Relaxed surfaces of Bi2ScZr5Ru8 (P4/mmm)

Miller indices refer to the conventional cell with roughly a = 6.5 Å, c = 6.5 Å. A slab's termination, or an adsorbate's site, needn't be the most stable one. Unless it was free, the lattice is the bulk crystal's, which may come from another functional.

A (110) slab (6 Bi, 24 Ru, 3 Sc and 15 Zr atoms), relaxed in r2SCAN+rVV10 with the first 16 atoms held:
48
Lattice="6.5114 0 0 0 9.1643 0 0 0 26.4581" pbc="T T F"
Zr 0 0 12.082
Bi 3.256 0 12.082
Ru 1.622 2.288 12.082
Ru 4.89 2.288 12.082
Bi 0 4.582 12.082
Sc 3.256 4.582 12.082
Ru 1.622 6.876 12.082
Ru 4.89 6.876 12.082
Ru 1.622 0 14.37
Ru 4.89 0 14.37
Zr 0 2.291 14.373
Zr 3.256 2.291 14.373
Ru 1.622 4.582 14.376
Ru 4.89 4.582 14.376
Zr 0 6.873 14.373
Zr 3.256 6.873 14.373
Bi 3.256 4.582 7.221
Bi 0 0 7.252
Sc 3.256 0 7.491
Zr 0 4.582 7.499
Ru 1.597 2.32 7.708
Ru 4.914 2.32 7.708
Ru 1.597 6.844 7.708
Ru 4.914 6.844 7.708
Zr 3.256 2.32 9.744
Zr 3.256 6.845 9.744
Ru 1.611 0 9.805
Ru 4.9 0 9.805
Zr 0 2.271 9.761
Ru 1.625 4.582 9.791
Ru 4.886 4.582 9.791
Zr 0 6.894 9.761
Ru 1.621 2.288 16.649
Ru 4.89 2.288 16.649
Ru 1.621 6.876 16.649
Ru 4.89 6.876 16.649
Bi 0 0 16.672
Sc 3.256 0 16.684
Zr 0 4.582 16.725
Bi 3.256 4.582 16.669
Ru 1.743 0 18.799
Ru 4.768 0 18.799
Ru 1.519 4.582 18.806
Ru 4.992 4.582 18.806
Zr 0 2.17 19.018
Zr 3.256 2.355 18.979
Zr 3.256 6.809 18.979
Zr 0 6.995 19.018

A (101) slab (6 Bi, 24 Ru, 3 Sc and 15 Zr atoms), relaxed in r2SCAN+rVV10 with the first 16 atoms held:
48
Lattice="6.4801 0 0 0 9.1864 0 0 0 26.4915" pbc="T T F"
Bi 0 0.044 12.099
Zr 3.24 0.044 12.099
Ru 1.622 2.338 12.093
Ru 4.858 2.338 12.093
Zr 0 4.637 12.099
Bi 3.24 4.637 12.099
Ru 1.622 6.937 12.105
Ru 4.858 6.937 12.105
Ru 1.622 0.05 14.393
Ru 4.858 0.05 14.393
Sc 0 2.352 14.395
Zr 3.24 2.352 14.395
Ru 1.622 4.654 14.398
Ru 4.858 4.654 14.398
Zr 0 6.945 14.395
Zr 3.24 6.945 14.395
Bi 3.24 0.022 7.234
Bi 0 4.638 7.256
Zr 0 0.001 7.531
Zr 3.24 4.639 7.5
Ru 1.617 2.323 7.71
Ru 4.863 2.323 7.71
Ru 1.628 6.912 7.715
Ru 4.852 6.912 7.715
Ru 1.621 0.038 9.807
Ru 4.859 0.038 9.807
Zr 3.24 2.309 9.764
Zr 0 2.359 9.766
Ru 1.622 4.625 9.802
Ru 4.858 4.625 9.802
Sc 0 6.898 9.787
Zr 3.24 6.952 9.767
Zr 0 0.07 16.747
Bi 3.24 0.069 16.696
Ru 1.624 2.368 16.676
Ru 4.856 2.368 16.676
Bi 0 4.658 16.701
Zr 3.24 4.652 16.734
Ru 1.626 6.952 16.666
Ru 4.854 6.952 16.666
Ru 1.515 0.178 18.841
Ru 4.966 0.178 18.841
Ru 1.745 4.667 18.826
Ru 4.735 4.667 18.826
Zr 3.24 2.3 19.039
Zr 0 2.46 19.044
Zr 3.24 7.064 18.984
Sc 0 6.861 19.064

A (211) slab (8 Bi, 32 Ru, 4 Sc and 20 Zr atoms), relaxed in r2SCAN+rVV10 with the first 32 atoms held:
64
Lattice="9.1864 0 0 -0.0443 11.2419 0 0 0 24.2748" pbc="T T F"
Ru 2.294 6.54 10.148
Ru 2.322 0.912 10.157
Ru 6.909 0.922 10.151
Zr 2.308 3.726 10.153
Zr 6.901 3.726 10.153
Ru 6.893 6.531 10.154
Zr 2.286 9.347 10.153
Sc 6.879 9.347 10.153
Bi 0.022 1.85 11.476
Zr 4.615 1.85 11.476
Ru 0.005 4.661 11.473
Ru 4.61 4.657 11.476
Bi 0 7.471 11.476
Zr 4.593 7.471 11.476
Ru -0.005 10.28 11.48
Ru 4.576 10.285 11.476
Ru 2.322 2.778 12.802
Ru 6.909 2.787 12.795
Sc 2.308 5.594 12.8
Zr 6.901 5.594 12.8
Ru 2.294 8.41 12.798
Ru 6.893 8.401 12.805
Zr 2.286 11.215 12.8
Zr 6.879 11.215 12.8
Ru 0.039 0.903 14.124
Ru 4.621 0.908 14.121
Zr 0.022 3.717 14.124
Bi 4.615 3.717 14.124
Ru 0.005 6.531 14.124
Ru 4.61 6.527 14.127
Zr 0 9.338 14.124
Bi 4.593 9.338 14.124
Sc 2.255 1.814 7.59
Zr 6.973 1.765 7.584
Zr 2.248 7.41 7.588
Zr 6.94 7.442 7.622
Ru 6.987 4.514 7.782
Ru 2.189 4.634 7.805
Ru 2.202 10.029 7.793
Ru 6.964 10.229 7.797
Bi 4.61 5.543 8.621
Bi 4.556 11.174 8.633
Ru -0.011 2.652 8.798
Zr -0.002 5.502 8.781
Ru 9.15 8.268 8.782
Zr -0.022 11.111 8.792
Ru 4.636 2.711 8.916
Ru 4.598 8.334 8.891
Ru 6.885 4.784 15.338
Ru 2.31 10.383 15.345
Ru 6.883 10.359 15.331
Ru 2.332 4.76 15.355
Zr 2.287 7.481 15.539
Zr 2.315 1.879 15.575
Sc 6.945 1.886 15.553
Zr 6.909 7.495 15.566
Ru 0.075 2.868 16.479
Ru 0.014 8.469 16.485
Ru 4.602 2.388 16.617
Ru 4.586 8.015 16.619
Zr 4.605 11.18 16.649
Zr 4.587 5.524 16.656
Bi 0.017 0.02 16.864
Bi 0.017 5.635 16.877

A (112) slab (8 Bi, 32 Ru, 4 Sc and 20 Zr atoms), relaxed in r2SCAN+rVV10 with the first 32 atoms held:
64
Lattice="9.1643 0 0 0 11.242 0 0 0 24.3005" pbc="T T F"
Zr 2.291 1.904 10.159
Zr 6.873 1.904 10.159
Ru 2.294 4.711 10.154
Ru 6.87 4.711 10.154
Zr 2.291 7.525 10.159
Zr 6.873 7.525 10.159
Ru 2.288 10.339 10.164
Ru 6.876 10.339 10.164
Zr 0 0.036 11.486
Bi 4.582 0.036 11.486
Ru 0 2.841 11.483
Ru 4.582 2.845 11.479
Sc 0 5.657 11.486
Bi 4.582 5.657 11.486
Ru 0 8.473 11.489
Ru 4.582 8.469 11.493
Ru 2.288 0.976 12.808
Ru 6.876 0.976 12.808
Zr 2.291 3.79 12.813
Zr 6.873 3.79 12.813
Ru 2.294 6.604 12.818
Ru 6.87 6.604 12.818
Zr 2.291 9.411 12.813
Zr 6.873 9.411 12.813
Bi 0 1.922 14.14
Sc 4.582 1.922 14.14
Ru 0 4.734 14.147
Ru 4.582 4.738 14.143
Bi 0 7.543 14.14
Zr 4.582 7.543 14.14
Ru 4.582 10.348 14.137
Ru 0 10.352 14.133
Zr 2.348 5.618 7.575
Zr 6.816 5.618 7.575
Zr 2.381 11.22 7.601
Zr 6.783 11.22 7.601
Ru 2.349 2.642 7.805
Ru 6.815 2.642 7.805
Ru 2.34 8.204 7.79
Ru 6.824 8.204 7.79
Bi 0 9.359 8.623
Bi 0 3.75 8.666
Ru 4.582 0.808 8.788
Zr 4.582 3.65 8.764
Ru 4.582 6.42 8.785
Sc 4.582 9.252 8.804
Ru 0 0.88 8.888
Ru 0 6.526 8.874
Ru 2.306 8.578 15.336
Ru 6.858 8.578 15.336
Ru 2.284 2.978 15.364
Ru 6.88 2.978 15.364
Zr 2.307 0.091 15.566
Zr 6.857 0.091 15.566
Zr 2.307 5.702 15.578
Zr 6.858 5.702 15.578
Ru 4.582 1.06 16.503
Ru 4.582 6.68 16.51
Ru 0 0.68 16.603
Ru 0 6.211 16.647
Zr 0 3.726 16.669
Sc 0 9.344 16.68
Bi 4.582 3.833 16.892
Bi 4.582 9.47 16.894

A (110) slab (4 Bi, 16 Ru, 2 Sc and 10 Zr atoms), relaxed in RPBE with the first 16 atoms held:
32
Lattice="6.6047 0 0 0 9.2999 0 0 0 21.9808" pbc="T T F"
Zr 0 2.234 6.267
Zr 3.302 2.378 6.296
Zr 3.302 6.922 6.296
Zr 0 7.066 6.267
Ru 1.772 0 6.415
Ru 4.833 0 6.415
Ru 1.525 4.65 6.419
Ru 5.079 4.65 6.419
Bi 0 0 8.581
Sc 3.302 0 8.581
Ru 1.642 2.331 8.581
Ru 4.963 2.331 8.581
Zr 0 4.65 8.581
Bi 3.302 4.65 8.581
Ru 1.642 6.969 8.581
Ru 4.963 6.969 8.581
Ru 1.634 0 10.936
Ru 4.97 0 10.936
Zr 0 2.367 10.936
Ru 1.651 4.65 10.923
Ru 4.953 4.65 10.923
Zr 0 6.933 10.936
Zr 3.302 2.285 10.954
Zr 3.302 7.015 10.954
Ru 1.618 2.297 13.022
Ru 4.987 2.297 13.022
Ru 1.618 7.003 13.022
Ru 4.987 7.003 13.022
Zr 0 0 13.181
Sc 3.302 4.65 13.203
Bi 3.302 0 13.535
Bi 0 4.65 13.507

A (110) slab with N added as an adsorbate (4 Bi, 1 N, 16 Ru, 2 Sc and 10 Zr atoms), relaxed in RPBE with the first 16 atoms held:
33
Lattice="6.6047 0 0 0 9.2999 0 0 0 21.9808" pbc="T T F"
Bi 3.302 0 5.985
Bi 0 4.65 6.011
Zr 0 0 6.311
Sc 3.302 4.65 6.296
Ru 1.62 2.295 6.492
Ru 4.984 2.295 6.492
Ru 1.62 7.005 6.492
Ru 4.984 7.005 6.492
Ru 1.642 0 8.569
Ru 4.963 0 8.569
Zr 0 2.325 8.575
Zr 3.302 2.325 8.575
Ru 1.642 4.65 8.581
Ru 4.963 4.65 8.581
Zr 0 6.975 8.575
Zr 3.302 6.975 8.575
Bi 0 0 10.819
Sc 3.302 0.002 10.925
Zr 0 4.651 10.949
Bi 3.302 4.651 10.911
Ru 1.647 2.322 10.975
Ru 4.958 2.322 10.975
Ru 1.65 6.98 10.975
Ru 4.955 6.98 10.975
Ru 1.57 0.005 13.089
Ru 5.034 0.005 13.089
Ru 1.569 4.653 13.099
Ru 5.036 4.653 13.099
Zr 0 2.319 13.268
Zr 3.302 2.289 13.283
Zr 0 6.987 13.264
Zr 3.302 7.015 13.285
N 3.302 9.295 13.954

A (110) slab with N added as an adsorbate (4 Bi, 1 N, 16 Ru, 2 Sc and 10 Zr atoms), relaxed in RPBE with the first 16 atoms held:
33
Lattice="6.6047 0 0 0 9.2999 0 0 0 21.9808" pbc="T T F"
Bi 3.302 0 5.985
Bi 0 4.65 6.011
Zr 0 0 6.311
Sc 3.302 4.65 6.296
Ru 1.62 2.295 6.492
Ru 4.984 2.295 6.492
Ru 1.62 7.005 6.492
Ru 4.984 7.005 6.492
Ru 1.642 0 8.569
Ru 4.963 0 8.569
Zr 0 2.325 8.575
Zr 3.302 2.325 8.575
Ru 1.642 4.65 8.581
Ru 4.963 4.65 8.581
Zr 0 6.975 8.575
Zr 3.302 6.975 8.575
Bi 3.302 4.65 10.819
Bi 0 0 10.919
Sc 3.302 0 10.924
Zr 0 4.65 10.935
Ru 1.63 2.332 10.974
Ru 4.974 2.332 10.974
Ru 1.63 6.968 10.974
Ru 4.974 6.968 10.974
Ru 1.725 0 13.104
Ru 4.879 0 13.104
Ru 1.717 4.65 13.09
Ru 4.887 4.65 13.09
Zr 3.302 2.297 13.227
Zr 3.302 7.003 13.227
Zr 0 2.332 13.329
Zr 0 6.968 13.329
N 0 4.65 13.989

A (110) slab (4 Bi, 16 Ru, 2 Sc and 10 Zr atoms), relaxed in RPBE with the first 16 atoms held:
32
Lattice="6.6047 0 0 0 9.2999 0 0 0 21.9808" pbc="T T F"
Bi 3.302 0 5.985
Bi 0 4.65 6.011
Zr 0 0 6.311
Sc 3.302 4.65 6.296
Ru 1.62 2.295 6.492
Ru 4.984 2.295 6.492
Ru 1.62 7.005 6.492
Ru 4.984 7.005 6.492
Ru 1.642 0 8.569
Ru 4.963 0 8.569
Zr 0 2.325 8.575
Zr 3.302 2.325 8.575
Ru 1.642 4.65 8.581
Ru 4.963 4.65 8.581
Zr 0 6.975 8.575
Zr 3.302 6.975 8.575
Bi 0 0 10.887
Sc 3.302 0 10.928
Bi 3.302 4.65 10.882
Ru 1.641 2.323 10.967
Ru 4.963 2.323 10.966
Zr 0 4.65 10.958
Ru 1.641 6.977 10.967
Ru 4.963 6.977 10.966
Ru 1.776 0 13.094
Ru 4.829 0 13.093
Ru 1.531 4.65 13.093
Ru 5.074 4.65 13.093
Zr 3.302 2.393 13.219
Zr 3.302 6.906 13.219
Zr 0 2.209 13.255
Zr 0 7.091 13.255

A (101) slab (4 Bi, 16 Ru, 2 Sc and 10 Zr atoms), relaxed in RPBE with the first 16 atoms held:
32
Lattice="6.576 0 0 0 9.3202 0 0 0 22.0034" pbc="T T F"
Sc 0 2.283 6.237
Zr 3.288 2.461 6.323
Zr 3.288 6.97 6.268
Zr 0 7.116 6.257
Ru 1.788 0.049 6.429
Ru 4.788 0.049 6.429
Ru 1.515 4.818 6.419
Ru 5.061 4.818 6.419
Bi 0 0.04 8.584
Zr 3.288 0.04 8.584
Ru 1.648 2.367 8.593
Ru 4.928 2.367 8.593
Zr 0 4.701 8.584
Bi 3.288 4.701 8.584
Ru 1.648 7.034 8.574
Ru 4.928 7.034 8.574
Ru 1.63 0.03 10.944
Ru 4.946 0.03 10.944
Ru 1.664 4.679 10.95
Ru 4.912 4.679 10.95
Sc 0 6.971 10.931
Zr 3.288 7.06 10.947
Zr 3.288 2.315 10.958
Zr 0 2.401 10.953
Ru 1.635 2.341 13.042
Ru 4.941 2.341 13.042
Ru 1.663 6.998 13.041
Ru 4.913 6.998 13.041
Zr 3.288 4.697 13.197
Zr 0 9.309 13.168
Bi 0 4.694 13.531
Bi 3.288 0.013 13.552

A (101) slab with N added as an adsorbate (4 Bi, 1 N, 16 Ru, 2 Sc and 10 Zr atoms), relaxed in RPBE with the first 16 atoms held:
33
Lattice="6.576 0 0 0 9.3202 0 0 0 22.0034" pbc="T T F"
Bi 3.288 0.018 5.999
Bi 0 4.696 6.015
Zr 0 0 6.35
Zr 3.288 4.696 6.321
Ru 1.635 2.345 6.495
Ru 4.941 2.345 6.495
Ru 1.665 7.001 6.491
Ru 4.911 7.001 6.491
Ru 1.648 0.04 8.593
Ru 4.928 0.04 8.593
Zr 0 2.36 8.59
Zr 3.288 2.36 8.59
Ru 1.648 4.681 8.586
Ru 4.928 4.681 8.586
Sc 0 7.02 8.59
Zr 3.288 7.02 8.59
Bi 0 0.039 10.888
Zr 3.288 0.034 10.914
Bi 3.288 4.69 10.916
Ru 1.662 2.351 10.974
Ru 4.914 2.351 10.974
Zr 0 4.701 10.956
Ru 1.649 7.045 11.028
Ru 4.927 7.045 11.028
Ru 1.526 4.758 13.115
Ru 5.05 4.758 13.115
Ru 1.765 0.006 13.158
Ru 4.811 0.006 13.158
Sc 0 2.304 13.254
Zr 3.288 2.5 13.334
Zr 3.288 6.899 13.336
Zr 0 7.047 13.302
N 3.288 0.392 14.255

A (101) slab with N added as an adsorbate (4 Bi, 1 N, 16 Ru, 2 Sc and 10 Zr atoms), relaxed in RPBE with the first 16 atoms held:
33
Lattice="6.576 0 0 0 9.3202 0 0 0 22.0034" pbc="T T F"
Bi 3.288 0.018 5.999
Bi 0 4.696 6.015
Zr 0 0 6.35
Zr 3.288 4.696 6.321
Ru 1.635 2.345 6.495
Ru 4.941 2.345 6.495
Ru 1.665 7.001 6.491
Ru 4.911 7.001 6.491
Ru 1.648 0.04 8.593
Ru 4.928 0.04 8.593
Zr 0 2.36 8.59
Zr 3.288 2.36 8.59
Ru 1.648 4.681 8.586
Ru 4.928 4.681 8.586
Sc 0 7.02 8.59
Zr 3.288 7.02 8.59
Bi 0 0.042 10.932
Zr 0 4.697 10.908
Bi 3.288 4.7 10.878
Zr 3.288 0.032 10.955
Ru 1.655 2.377 11.004
Ru 4.921 2.377 11.004
Ru 1.636 7.015 11.002
Ru 4.94 7.015 11.002
Ru 1.776 9.315 13.115
Ru 4.8 9.315 13.115
Zr 3.288 2.386 13.248
Ru 1.545 4.708 13.169
Ru 5.031 4.708 13.169
Zr 3.288 6.982 13.238
Sc 0 2.258 13.387
Zr 0 7.139 13.352
N 0 4.835 14.252

A (101) slab with N added as an adsorbate (4 Bi, 1 N, 16 Ru, 2 Sc and 10 Zr atoms), relaxed in RPBE with the first 16 atoms held:
33
Lattice="6.576 0 0 0 9.3202 0 0 0 22.0034" pbc="T T F"
Bi 3.288 0.018 5.999
Bi 0 4.696 6.015
Zr 0 0 6.35
Zr 3.288 4.696 6.321
Ru 1.635 2.345 6.495
Ru 4.941 2.345 6.495
Ru 1.665 7.001 6.491
Ru 4.911 7.001 6.491
Ru 1.648 0.04 8.593
Ru 4.928 0.04 8.593
Zr 0 2.36 8.59
Zr 3.288 2.36 8.59
Ru 1.648 4.681 8.586
Ru 4.928 4.681 8.586
Sc 0 7.02 8.59
Zr 3.288 7.02 8.59
Bi 6.572 0.022 10.924
Ru 1.637 2.361 10.938
Ru 4.928 2.367 10.934
Bi 3.289 4.704 10.907
Ru 4.931 7.048 10.923
Zr 3.303 0.026 10.962
Zr 6.568 4.711 10.987
Ru 1.654 7.028 10.959
Ru 4.799 0.117 13.118
Ru 1.786 0.189 13.079
Ru 1.584 4.6 13.128
Ru 5.031 4.725 13.075
Zr 3.267 2.442 13.227
Sc 0.009 2.304 13.3
Zr 3.278 6.975 13.369
Zr 0.06 7.111 13.393
N 1.634 6.284 14.333

A (101) slab (4 Bi, 16 Ru, 2 Sc and 10 Zr atoms), relaxed in RPBE with the first 16 atoms held:
32
Lattice="6.576 0 0 0 9.3202 0 0 0 22.0034" pbc="T T F"
Bi 3.288 0.018 5.999
Bi 0 4.696 6.015
Zr 0 0 6.35
Zr 3.288 4.696 6.321
Ru 1.635 2.345 6.495
Ru 4.941 2.345 6.495
Ru 1.665 7.001 6.491
Ru 4.911 7.001 6.491
Ru 1.648 0.04 8.593
Ru 4.928 0.04 8.593
Zr 0 2.36 8.59
Zr 3.288 2.36 8.59
Ru 1.648 4.681 8.586
Ru 4.928 4.681 8.586
Sc 0 7.02 8.59
Zr 3.288 7.02 8.59
Bi 0 0.042 10.914
Bi 3.288 4.706 10.904
Zr 3.288 0.032 10.969
Ru 1.655 2.367 10.976
Ru 4.921 2.367 10.976
Zr 0 4.703 10.979
Ru 1.646 7.037 10.986
Ru 4.93 7.037 10.986
Ru 1.785 0.019 13.11
Ru 4.791 0.019 13.11
Ru 1.525 4.789 13.12
Ru 5.051 4.789 13.12
Zr 3.288 2.481 13.221
Sc 0 2.269 13.306
Zr 3.288 6.95 13.278
Zr 0 7.131 13.287
